Relaxed structures from a DFT study of the reaction GeH4(g) + Cl* → GeH3* + HCl(g) (exchange with a surface group; the two bonds swap partners) at a surface Si atom on Cl-covered Si(111)

They can include metastable forms, forms that only their symmetry keeps from distorting, and reference structures, such as a clean host or a free molecule. Many lattices were held, and may come from another functional. Learned potentials proposed many of the starting structures, and made any amorphous part.

A slab (9 Cl, 1 Ge, 13 H and 72 Si atoms), relaxed in r2SCAN+rVV10 with the first 27 atoms held:
95
Lattice="11.5311 0 0 -5.7655 9.9862 0 0 0 30" pbc="T T F"
H 0 0 6
H 3.844 0 6
H 7.687 0 6
H -1.922 3.329 6
H 1.922 3.329 6
H 5.765 3.329 6
H -3.844 6.657 6
H 0 6.657 6
H 3.844 6.657 6
Si 0 0 7.49
Si 3.844 0 7.49
Si 7.687 0 7.49
Si -1.922 3.329 7.49
Si 1.922 3.329 7.49
Si 5.765 3.329 7.49
Si -3.844 6.657 7.49
Si 0 6.657 7.49
Si 3.844 6.657 7.49
Si 0 2.219 8.275
Si 3.844 2.219 8.275
Si 7.687 2.219 8.275
Si -1.922 5.548 8.275
Si 1.922 5.548 8.275
Si 5.766 5.548 8.275
Si -3.844 8.877 8.275
Si 0 8.877 8.275
Si 3.844 8.877 8.275
Si 0 2.219 10.622
Si 3.844 2.219 10.622
Si 7.688 2.219 10.622
Si -1.922 5.547 10.622
Si 1.923 5.547 10.623
Si 5.766 5.548 10.622
Si -3.843 8.876 10.622
Si 0 8.877 10.622
Si 3.844 8.877 10.622
Si 1.922 1.109 11.406
Si 5.766 1.109 11.406
Si 9.61 1.109 11.406
Si 0.001 4.437 11.406
Si 3.845 4.437 11.406
Si 7.688 4.438 11.406
Si -1.921 7.766 11.406
Si 1.923 7.767 11.406
Si 5.766 7.767 11.406
Si 1.923 1.108 13.757
Si 5.767 1.108 13.757
Si 9.611 1.108 13.757
Si 0.002 4.437 13.756
Si 3.846 4.437 13.756
Si 7.689 4.438 13.757
Si -1.92 7.766 13.756
Si 1.924 7.766 13.756
Si 5.767 7.767 13.756
Si -1.919 3.328 14.54
Si 1.924 3.327 14.539
Si 5.768 3.327 14.541
Si -3.841 6.657 14.54
Si 0.003 6.656 14.54
Si 3.846 6.656 14.539
Si -5.763 9.985 14.543
Si -1.92 9.984 14.54
Si 1.924 9.984 14.54
Si -1.92 3.328 16.895
Si 1.924 3.328 16.893
Si 5.767 3.327 16.894
Si -3.842 6.656 16.894
Si 0.002 6.657 16.894
Si 3.845 6.656 16.893
Si -5.763 9.985 16.897
Si -1.92 9.984 16.894
Si 1.923 9.985 16.895
Si 0.003 2.219 17.663
Si 3.845 2.217 17.661
Si 7.69 2.218 17.662
Si -1.92 5.546 17.661
Si 1.924 5.546 17.66
Si 5.767 5.546 17.661
Si -3.84 8.874 17.665
Si 0.003 8.876 17.663
Si 3.846 8.874 17.663
Cl 0.003 2.223 19.723
Cl 3.846 2.215 19.721
Cl 7.691 2.217 19.723
Cl 1.926 5.546 19.721
Cl 5.77 5.548 19.721
Cl -1.916 5.551 19.722
Cl -3.833 8.871 19.725
Cl 0.003 8.871 19.724
Cl 3.844 8.872 19.724
H 0.071 6.639 21.929
Ge -0.073 6.692 23.443
H -1.361 7.422 23.801
H -0.122 5.274 23.996
H 1.115 7.434 24.039

A slab (9 Cl, 1 Ge, 13 H and 72 Si atoms), relaxed in r2SCAN+rVV10 with the first 27 atoms held:
95
Lattice="11.5311 0 0 -5.7655 9.9862 0 0 0 30" pbc="T T F"
H 0 0 6
H 3.844 0 6
H 7.687 0 6
H -1.922 3.329 6
H 1.922 3.329 6
H 5.765 3.329 6
H -3.844 6.657 6
H 0 6.657 6
H 3.844 6.657 6
Si 0 0 7.49
Si 3.844 0 7.49
Si 7.687 0 7.49
Si -1.922 3.329 7.49
Si 1.922 3.329 7.49
Si 5.765 3.329 7.49
Si -3.844 6.657 7.49
Si 0 6.657 7.49
Si 3.844 6.657 7.49
Si 0 2.219 8.275
Si 3.844 2.219 8.275
Si 7.687 2.219 8.275
Si -1.922 5.548 8.275
Si 1.922 5.548 8.275
Si 5.766 5.548 8.275
Si -3.844 8.877 8.275
Si 0 8.877 8.275
Si 3.844 8.877 8.275
Si 0.002 2.22 10.622
Si 3.844 2.22 10.622
Si 7.689 2.218 10.62
Si -1.919 5.546 10.622
Si 1.923 5.547 10.622
Si 5.765 5.547 10.622
Si -3.842 8.875 10.626
Si 0.003 8.875 10.622
Si 3.844 8.874 10.622
Si 1.923 1.111 11.407
Si 5.767 1.108 11.401
Si 9.611 1.108 11.402
Si 0.004 4.438 11.41
Si 3.844 4.438 11.41
Si 7.689 4.437 11.401
Si -1.916 7.763 11.406
Si 1.924 7.764 11.41
Si 5.765 7.765 11.407
Si 5.768 1.108 13.749
Si 7.689 4.436 13.749
Si 1.924 1.116 13.758
Si 9.613 1.108 13.751
Si 0.007 4.44 13.763
Si 3.841 4.44 13.763
Si -1.911 7.76 13.757
Si 1.923 7.76 13.763
Si 5.761 7.762 13.759
Si -1.919 3.327 14.531
Si 5.768 3.327 14.529
Si -3.84 6.657 14.525
Si -5.76 9.984 14.53
Si -1.919 9.981 14.525
Si 1.925 9.984 14.531
Si 1.924 3.332 14.563
Si 0.007 6.653 14.568
Si 3.842 6.654 14.564
Si 7.69 -0.001 16.883
Si -1.919 3.328 16.882
Si 5.766 3.328 16.881
Si 1.924 3.357 16.924
Si 0.033 6.638 16.931
Si 3.82 6.643 16.924
Si -3.837 6.658 16.874
Si -5.759 9.985 16.879
Si -1.918 9.979 16.873
Si 0.002 2.215 17.648
Si 3.846 2.21 17.637
Si 7.69 2.219 17.646
Si 5.773 5.55 17.639
Si -3.839 8.874 17.647
Si 3.851 8.879 17.647
Si -1.92 5.547 17.651
Si 0.003 8.876 17.651
Si 1.931 5.543 17.804
Cl -0.042 2.193 19.712
Cl 3.892 2.169 19.704
Cl 7.701 2.215 19.717
Cl -1.972 5.519 19.714
Cl 5.826 5.529 19.706
Cl -3.834 8.873 19.708
Cl 0.005 8.932 19.714
Cl 3.856 8.938 19.711
Ge 1.948 5.535 20.223
H 1.974 4.097 20.707
H 0.692 6.233 20.713
H 3.182 6.275 20.705
H 5.898 3.24 21.466
Cl 5.609 3.417 22.703

A slab (9 Cl, 1 Ge, 13 H and 72 Si atoms), relaxed in r2SCAN+rVV10 with the first 27 atoms held:
95
Lattice="11.5311 0 0 -5.7655 9.9862 0 0 0 30" pbc="T T F"
H 0 0 6
H 3.844 0 6
H 7.687 0 6
H -1.922 3.329 6
H 1.922 3.329 6
H 5.765 3.329 6
H -3.844 6.657 6
H 0 6.657 6
H 3.844 6.657 6
Si 0 0 7.49
Si 3.844 0 7.49
Si 7.687 0 7.49
Si -1.922 3.329 7.49
Si 1.922 3.329 7.49
Si 5.765 3.329 7.49
Si -3.844 6.657 7.49
Si 0 6.657 7.49
Si 3.844 6.657 7.49
Si 0 2.219 8.275
Si 3.844 2.219 8.275
Si 7.687 2.219 8.275
Si -1.922 5.548 8.275
Si 1.922 5.548 8.275
Si 5.766 5.548 8.275
Si -3.844 8.877 8.275
Si 0 8.877 8.275
Si 3.844 8.877 8.275
Si 0.001 2.219 10.622
Si 3.844 2.219 10.622
Si 7.688 2.219 10.622
Si -1.922 5.548 10.622
Si 1.923 5.548 10.622
Si 5.766 5.548 10.622
Si -3.843 8.877 10.622
Si 0.001 8.877 10.622
Si 3.845 8.877 10.622
Si 1.922 1.109 11.405
Si 5.766 1.109 11.405
Si 9.611 1.11 11.406
Si 0.001 4.438 11.405
Si 3.845 4.438 11.405
Si 7.688 4.438 11.406
Si -1.921 7.766 11.406
Si 1.924 7.767 11.406
Si 5.767 7.767 11.406
Si 1.923 1.108 13.756
Si 5.767 1.109 13.755
Si 9.612 1.108 13.757
Si 0.002 4.436 13.755
Si 3.846 4.437 13.756
Si 7.69 4.437 13.756
Si -1.92 7.766 13.756
Si 1.924 7.766 13.756
Si 5.768 7.766 13.757
Si -1.919 3.327 14.541
Si 1.924 3.327 14.538
Si 5.768 3.327 14.54
Si -3.841 6.656 14.542
Si 0.003 6.656 14.539
Si 3.846 6.656 14.54
Si -5.763 9.984 14.542
Si -1.92 9.985 14.538
Si 1.924 9.985 14.539
Si 3.846 -0.001 16.892
Si -1.92 3.328 16.895
Si 1.924 3.327 16.892
Si 5.768 3.328 16.893
Si -3.84 6.655 16.896
Si 0.002 6.657 16.891
Si 3.847 6.656 16.894
Si -5.763 9.984 16.896
Si 1.924 9.985 16.892
Si 0.003 2.217 17.662
Si 3.846 2.218 17.659
Si 7.69 2.217 17.66
Si -1.917 5.546 17.664
Si 1.924 5.546 17.658
Si 5.768 5.546 17.662
Si -3.839 8.874 17.663
Si 0.003 8.876 17.658
Si 3.845 8.874 17.663
Cl 0.005 2.218 19.722
Cl 3.847 2.218 19.72
Cl 7.69 2.217 19.721
Cl 1.922 5.539 19.719
Cl 5.768 5.546 19.723
Cl -1.903 5.553 19.724
Cl -3.833 8.873 19.723
Cl 0.005 8.873 19.718
Cl 3.84 8.872 19.723
H -0.276 6.899 22.314
H 1.929 8.048 22.341
H 1.763 5.655 23.005
Ge 1.061 7.006 23.034
H 0.826 7.418 24.481

A slab (9 Cl, 1 Ge, 13 H and 72 Si atoms), relaxed in r2SCAN+rVV10 with the first 27 atoms held:
95
Lattice="11.5311 0 0 -5.7655 9.9862 0 0 0 30" pbc="T T F"
H 0 0 6
H 3.844 0 6
H 7.687 0 6
H -1.922 3.329 6
H 1.922 3.329 6
H 5.765 3.329 6
H -3.844 6.657 6
H 0 6.657 6
H 3.844 6.657 6
Si 0 0 7.49
Si 3.844 0 7.49
Si 7.687 0 7.49
Si -1.922 3.329 7.49
Si 1.922 3.329 7.49
Si 5.765 3.329 7.49
Si -3.844 6.657 7.49
Si 0 6.657 7.49
Si 3.844 6.657 7.49
Si 0 2.219 8.275
Si 3.844 2.219 8.275
Si 7.687 2.219 8.275
Si -1.922 5.548 8.275
Si 1.922 5.548 8.275
Si 5.766 5.548 8.275
Si -3.844 8.877 8.275
Si 0 8.877 8.275
Si 3.844 8.877 8.275
Si 0.001 2.219 10.622
Si 3.844 2.219 10.622
Si 7.688 2.219 10.622
Si -1.922 5.547 10.622
Si 1.922 5.547 10.622
Si 5.766 5.548 10.622
Si -3.843 8.876 10.622
Si 0.001 8.876 10.622
Si 3.844 8.876 10.622
Si 1.923 1.108 11.406
Si 5.766 1.108 11.405
Si 9.611 1.108 11.406
Si 0.001 4.437 11.406
Si 3.845 4.438 11.406
Si 7.688 4.437 11.406
Si -1.921 7.766 11.406
Si 1.923 7.766 11.406
Si 5.767 7.767 11.407
Si 1.923 1.107 13.757
Si 5.767 1.107 13.755
Si 9.611 1.106 13.757
Si 0.001 4.435 13.756
Si 3.845 4.436 13.756
Si 7.689 4.436 13.756
Si -1.92 7.764 13.757
Si 1.923 7.764 13.757
Si 5.767 7.764 13.758
Si -1.92 3.326 14.54
Si 1.924 3.326 14.541
Si 5.767 3.325 14.539
Si -3.842 6.654 14.542
Si 0.002 6.654 14.541
Si 3.845 6.654 14.542
Si -5.763 9.983 14.542
Si -1.92 9.982 14.539
Si 1.924 9.983 14.54
Si -1.92 3.325 16.895
Si 1.925 3.324 16.895
Si 5.768 3.325 16.892
Si -3.841 6.652 16.896
Si 0.003 6.652 16.895
Si 3.845 6.652 16.896
Si -5.763 9.981 16.896
Si -1.918 9.981 16.893
Si 1.923 9.981 16.894
Si 0.003 2.215 17.662
Si 3.848 2.213 17.659
Si 7.69 2.214 17.66
Si -1.919 5.543 17.665
Si 1.924 5.542 17.666
Si 5.768 5.543 17.662
Si -3.84 8.872 17.663
Si 0.003 8.871 17.663
Si 3.846 8.871 17.662
Cl 0.004 2.219 19.722
Cl 3.851 2.212 19.719
Cl 7.69 2.214 19.72
Cl -1.911 5.547 19.726
Cl 1.919 5.539 19.728
Cl 5.767 5.541 19.723
Cl -3.835 8.874 19.723
Cl 0.003 8.866 19.723
Cl 3.842 8.871 19.723
H 1.98 3.058 22.064
Ge 2.09 3.502 23.515
H 3.327 4.372 23.689
H 0.851 4.304 23.891
H 2.198 2.28 24.416

A slab (8 Cl, 1 Ge, 12 H and 72 Si atoms), relaxed in r2SCAN+rVV10 with the first 27 atoms held:
93
Lattice="11.5311 0 0 -5.7655 9.9862 0 0 0 30" pbc="T T F"
H 0 0 6
H 3.844 0 6
H 7.687 0 6
H -1.922 3.329 6
H 1.922 3.329 6
H 5.765 3.329 6
H -3.844 6.657 6
H 0 6.657 6
H 3.844 6.657 6
Si 0 0 7.49
Si 3.844 0 7.49
Si 7.687 0 7.49
Si -1.922 3.329 7.49
Si 1.922 3.329 7.49
Si 5.765 3.329 7.49
Si -3.844 6.657 7.49
Si 0 6.657 7.49
Si 3.844 6.657 7.49
Si 0 2.219 8.275
Si 3.844 2.219 8.275
Si 7.687 2.219 8.275
Si -1.922 5.548 8.275
Si 1.922 5.548 8.275
Si 5.766 5.548 8.275
Si -3.844 8.877 8.275
Si 0 8.877 8.275
Si 3.844 8.877 8.275
Si 0.001 2.219 10.621
Si 3.844 2.219 10.622
Si 7.688 2.218 10.62
Si -1.919 5.546 10.622
Si 1.924 5.546 10.622
Si 5.765 5.547 10.622
Si -3.842 8.876 10.626
Si 0.003 8.873 10.622
Si 3.844 8.875 10.621
Si 1.923 1.111 11.406
Si 5.767 1.107 11.4
Si 9.611 1.108 11.401
Si 0.004 4.437 11.41
Si 3.844 4.437 11.41
Si 7.689 4.437 11.401
Si -1.917 7.763 11.406
Si 1.924 7.763 11.409
Si 5.765 7.765 11.407
Si 5.767 1.107 13.748
Si 9.611 1.106 13.749
Si 7.689 4.435 13.749
Si 1.924 1.115 13.757
Si 0.006 4.437 13.762
Si 3.841 4.439 13.762
Si -1.913 7.76 13.757
Si 1.924 7.759 13.761
Si 5.761 7.761 13.758
Si -1.92 3.325 14.529
Si 5.767 3.326 14.531
Si -3.841 6.656 14.527
Si -5.761 9.982 14.527
Si -1.921 9.982 14.526
Si 1.924 9.983 14.529
Si 1.924 3.329 14.563
Si 0.006 6.652 14.563
Si 3.842 6.652 14.563
Si 5.769 3.324 16.882
Si 9.61 3.324 16.88
Si 1.925 3.354 16.924
Si 0.028 6.638 16.924
Si 3.821 6.639 16.924
Si -3.841 6.655 16.875
Si -5.759 9.982 16.876
Si -1.92 9.981 16.874
Si 1.924 9.983 16.879
Si 0.002 2.213 17.645
Si 3.848 2.211 17.646
Si -1.923 5.543 17.645
Si 5.772 5.544 17.646
Si -3.839 8.872 17.646
Si 0.002 8.874 17.644
Si 3.85 8.876 17.644
Si 7.69 2.214 17.651
Si 1.926 5.544 17.796
Cl -0.042 2.186 19.71
Cl 3.895 2.175 19.711
Cl 7.69 2.214 19.713
Cl -1.974 5.516 19.71
Cl 5.819 5.52 19.711
Cl -3.838 8.871 19.709
Cl 0.001 8.928 19.71
Cl 3.852 8.937 19.709
Ge 1.926 5.549 20.213
H 1.944 4.113 20.706
H 0.674 6.252 20.704
H 3.162 6.282 20.702
